Relaxed crystal structures

YAlCO (P63mc), relaxed in HSE06:
{"group": "P6_3mc", "cell": {"a": 3.434, "c": 10.41}, "sites": [["Y", "2b", "1/3", "2/3", 0], ["Al", "2a", 0, 0, 0.2207], ["C", "2b", "1/3", "2/3", 0.6496], ["O", "2a", 0, 0, 0.3933]]}

YAlCO (R-3m), relaxed in HSE06:
{"group": "R-3m", "cell": {"a": 3.451, "c": 30.864}, "sites": [["Y", "3a", 0, 0, 0], ["Y", "3b", 0, 0, 0.5], ["C", "6c", 0, 0, 0.3851], ["Al", "6c", 0, 0, 0.7405], ["O", "6c", 0, 0, 0.7994]]}

LiTl(CN)4 (P-43m), relaxed in HSE06:
{"group": "P-43m", "cell": {"a": 6.186}, "sites": [["Li", "1a", 0, 0, 0], ["Tl", "1b", 0.5, 0.5, 0.5], ["C", "4e", 0.2965, 0.2965, 0.2965], ["N", "4e", 0.1893, 0.1893, 0.1893]]}

LiTl(CN)4 (P-43m), relaxed in HSE06:
{"group": "P-43m", "cell": {"a": 6.285}, "sites": [["Li", "1a", 0, 0, 0], ["Tl", "1b", 0.5, 0.5, 0.5], ["N", "4e", 0.3052, 0.3052, 0.3052], ["C", "4e", 0.1986, 0.1986, 0.1986]]}
